Relaxed surfaces of Y2Cu2O5 (Pnma)

Miller indices refer to the conventional cell with roughly a = 6.2 Å, b = 11.2 Å, c = 7.2 Å. A slab's termination, or an adsorbate's site, needn't be the most stable one. Unless it was free, the lattice is the bulk crystal's, which may come from another functional.

A (100) slab (32 Cu, 80 O and 32 Y atoms), relaxed in r2SCAN:
144
Lattice="13.2627 0 0 -5.5899 12.0272 0 0 0 26.852" pbc="T T F"
O 2.177 1.575 7.845
O 9.061 5.643 7.844
O 6.013 7.588 7.845
O -0.365 11.657 7.844
Cu 3.775 0.718 7.913
O 7.288 2.868 7.922
O 4.244 4.81 7.923
Cu 7.611 6.732 7.913
O -2.138 8.881 7.922
O 8.081 10.824 7.923
Cu 5.682 3.707 7.962
Cu -3.744 9.721 7.962
O 11.366 2.222 8.744
O 1.939 8.235 8.744
Y 0.287 0.853 8.774
O 4.721 2.201 8.783
Y 9.203 3.625 8.774
Y 4.123 6.867 8.774
O 8.557 8.214 8.783
Y -0.223 9.639 8.774
Y 6.764 0.901 8.85
Y 2.68 3.506 8.85
Y -2.662 6.914 8.85
Y 6.517 9.52 8.85
O 0.676 2.895 9.72
O 10.89 4.838 9.719
O 4.512 8.908 9.72
O 1.464 10.852 9.719
Cu 10.485 0.842 9.768
Cu 1.059 6.855 9.768
O 8.821 1.604 9.899
Cu -1.036 3.573 9.88
O 2.451 5.668 9.899
O -0.605 7.618 9.899
Cu 2.801 9.586 9.88
O 6.287 11.681 9.899
O 1.354 0.342 10.735
O 8.289 4.378 10.735
O 5.191 6.356 10.735
O -1.137 10.392 10.735
Cu 4.839 2.387 10.839
Cu 6.645 5.219 10.822
Cu 8.676 8.401 10.839
Cu -2.781 11.232 10.822
O 6.22 1.197 10.961
O 3.178 3.138 10.96
O -3.206 7.21 10.961
O 7.014 9.151 10.96
Y 1.212 2.439 11.87
Y 7.906 2.409 11.881
O -0.894 3.797 11.904
O 5.755 3.823 11.858
Y 10.251 5.133 11.87
Y 3.566 5.178 11.881
Y -1.52 8.422 11.881
Y 5.048 8.452 11.87
O -3.671 9.837 11.858
O 2.942 9.81 11.904
Y 0.825 11.147 11.87
Y 7.402 11.192 11.881
O -0.403 1.197 12.828
O 9.805 3.145 12.829
O 3.433 7.211 12.828
O 0.379 9.159 12.829
Cu 0.016 5.221 12.889
Cu 3.852 11.235 12.889
O 8.005 0.336 13.015
Cu 11.472 2.39 13.009
O 1.644 4.395 13.014
O -1.421 6.35 13.015
Cu 2.046 8.404 13.009
O 5.481 10.408 13.014
O 2.192 1.619 13.838
Cu 5.627 3.624 13.843
O 9.094 5.677 13.837
O 6.028 7.632 13.838
Cu -3.799 9.637 13.843
O -0.333 11.691 13.837
Cu 3.821 0.792 13.963
O 7.294 2.868 14.023
O 4.239 4.816 14.024
Cu 7.657 6.806 13.963
O -2.133 8.882 14.023
O 8.076 10.83 14.024
O 4.73 2.217 14.948
O 8.567 8.231 14.948
Y 0.27 0.836 14.971
Y 6.848 0.881 14.982
O 11.344 2.19 14.994
Y 2.625 3.575 14.982
Y 9.193 3.605 14.971
Y 4.107 6.849 14.971
Y -2.578 6.894 14.982
O 1.918 8.204 14.994
Y -0.233 9.618 14.971
Y 6.461 9.588 14.982
O 0.659 2.876 15.892
O 10.879 4.817 15.891
O 4.495 8.89 15.892
O 1.452 10.83 15.891
Cu 10.454 0.795 16.03
Cu -1.003 3.626 16.014
Cu 1.027 6.808 16.03
Cu 2.833 9.64 16.014
O 8.81 1.636 16.117
O 2.482 5.672 16.117
O -0.617 7.649 16.117
O 6.319 11.685 16.117
O 1.385 0.346 16.953
Cu 4.872 2.441 16.972
O 8.278 4.41 16.953
O 5.222 6.36 16.953
Cu 8.709 8.454 16.972
O -1.148 10.423 16.953
O 6.209 1.175 17.133
O 3.161 3.119 17.132
Cu 6.614 5.172 17.084
O -3.217 7.189 17.133
O 6.997 9.132 17.132
Cu -2.812 11.185 17.084
Y 1.156 2.507 18.002
Y 10.335 5.113 18.002
Y 4.992 8.521 18.002
Y 0.909 11.126 18.002
Y 7.896 2.388 18.078
O -0.885 3.813 18.069
O 5.733 3.792 18.108
Y 3.549 5.161 18.078
Y -1.53 8.402 18.078
O -3.693 9.805 18.108
O 2.952 9.826 18.069
Y 7.386 11.174 18.078
O -0.408 1.203 18.929
Cu 11.417 2.306 18.89
O 9.811 3.146 18.93
Cu 0.062 5.295 18.939
O 3.428 7.217 18.929
Cu 1.991 8.32 18.89
O 0.385 9.16 18.93
Cu 3.898 11.309 18.939
O 8.038 0.37 19.008
O 1.66 4.439 19.008
O -1.389 6.384 19.008
O 5.496 10.453 19.008

A (001) slab (32 Cu, 80 O and 32 Y atoms), relaxed in r2SCAN:
144
Lattice="6.1996 0 0 0 22.3624 0 0 0 28.1112" pbc="T T F"
O 3.224 0.995 7.848
O 3.223 4.597 7.846
O 3.224 12.176 7.848
O 3.223 15.778 7.846
O 1.684 8.387 7.948
O 1.684 19.568 7.948
Cu 3.411 2.796 8.016
O 5.67 6.603 7.969
Cu 5.918 8.386 8.03
O 5.669 10.169 7.97
Cu 3.411 13.977 8.016
O 5.67 17.784 7.969
Cu 5.918 19.567 8.03
O 5.669 21.35 7.97
Y 1.594 5.995 8.069
Y 1.593 10.778 8.069
Y 1.594 17.177 8.069
Y 1.593 21.959 8.069
Y 4.663 0.277 9.478
O 0.627 0.969 9.503
O 4.677 2.798 9.517
O 0.629 4.622 9.502
Y 4.663 5.313 9.477
Y 4.663 11.458 9.478
O 0.627 12.15 9.503
O 4.677 13.979 9.517
O 0.629 15.803 9.502
Y 4.663 16.494 9.477
Cu 0.488 2.796 9.747
Cu 2.585 8.386 9.691
Cu 0.488 13.977 9.747
Cu 2.585 19.568 9.691
O 2.695 6.588 9.852
O 2.694 10.185 9.852
O 2.695 17.769 9.852
O 2.694 21.366 9.852
Cu 3.572 2.795 11.206
O 5.801 6.565 11.243
O 5.801 10.206 11.244
Cu 3.572 13.977 11.206
O 5.801 17.746 11.243
O 5.801 21.388 11.244
Cu 5.653 8.386 11.399
Cu 5.653 19.567 11.399
Y 1.559 0.296 11.473
O 3.729 0.986 11.456
O 1.547 2.794 11.453
O 3.728 4.606 11.456
Y 1.559 5.296 11.473
Y 1.559 11.477 11.473
O 3.729 12.167 11.456
O 1.547 13.976 11.453
O 3.728 15.787 11.456
Y 1.559 16.477 11.473
Cu 0.548 2.795 13.145
Y 4.64 5.856 13.096
O 2.484 6.573 13.085
O 4.654 8.384 13.089
O 2.484 10.199 13.085
Y 4.641 10.917 13.096
Cu 0.548 13.977 13.145
Y 4.64 17.037 13.096
O 2.484 17.754 13.085
O 4.654 19.566 13.089
O 2.484 21.381 13.085
Y 4.641 22.098 13.096
O 0.412 0.983 13.325
O 0.412 4.608 13.324
Cu 2.659 8.386 13.333
O 0.412 12.164 13.325
O 0.412 15.789 13.324
Cu 2.659 19.567 13.333
O 3.512 0.983 14.787
O 3.512 4.608 14.786
Cu 5.759 8.386 14.778
O 3.512 12.164 14.787
O 3.512 15.789 14.786
Cu 5.759 19.567 14.778
Cu 3.648 2.795 14.967
Y 1.541 5.855 15.015
O 5.584 6.572 15.026
O 1.554 8.387 15.022
O 5.584 10.199 15.026
Y 1.54 10.916 15.015
Cu 3.648 13.976 14.967
Y 1.541 17.036 15.015
O 5.584 17.753 15.026
O 1.554 19.568 15.022
O 5.584 21.38 15.026
Y 1.54 22.097 15.015
Y 4.659 0.295 16.638
Y 4.659 5.295 16.638
Y 4.659 11.476 16.638
Y 4.659 16.476 16.638
O 0.628 0.985 16.655
O 4.647 2.796 16.658
O 0.629 4.605 16.655
Cu 2.553 8.386 16.712
O 0.628 12.166 16.655
O 4.647 13.977 16.658
O 0.629 15.786 16.655
Cu 2.553 19.567 16.712
Cu 0.472 2.795 16.906
O 2.702 6.565 16.868
O 2.701 10.207 16.868
Cu 0.472 13.976 16.906
O 2.702 17.747 16.868
O 2.701 21.388 16.868
O 5.794 6.587 18.259
O 5.794 10.184 18.26
O 5.794 17.768 18.259
O 5.794 21.365 18.26
Cu 3.588 2.795 18.365
Cu 5.685 8.385 18.421
Cu 3.588 13.976 18.365
Cu 5.685 19.567 18.421
Y 1.563 0.277 18.634
O 3.728 0.968 18.609
O 1.577 2.793 18.594
O 3.727 4.622 18.608
Y 1.563 5.313 18.634
Y 1.563 11.459 18.634
O 3.728 12.15 18.609
O 1.577 13.974 18.594
O 3.727 15.803 18.608
Y 1.563 16.495 18.634
Y 4.693 5.994 20.042
Y 4.694 10.776 20.042
Y 4.693 17.175 20.042
Y 4.694 21.958 20.042
Cu 0.311 2.795 20.095
O 2.569 6.603 20.142
Cu 2.818 8.386 20.081
O 2.57 10.169 20.142
Cu 0.311 13.976 20.095
O 2.569 17.784 20.142
Cu 2.818 19.567 20.081
O 2.57 21.35 20.142
O 4.784 8.385 20.163
O 4.784 19.566 20.163
O 0.123 0.993 20.265
O 0.124 4.596 20.264
O 0.123 12.175 20.265
O 0.124 15.777 20.264
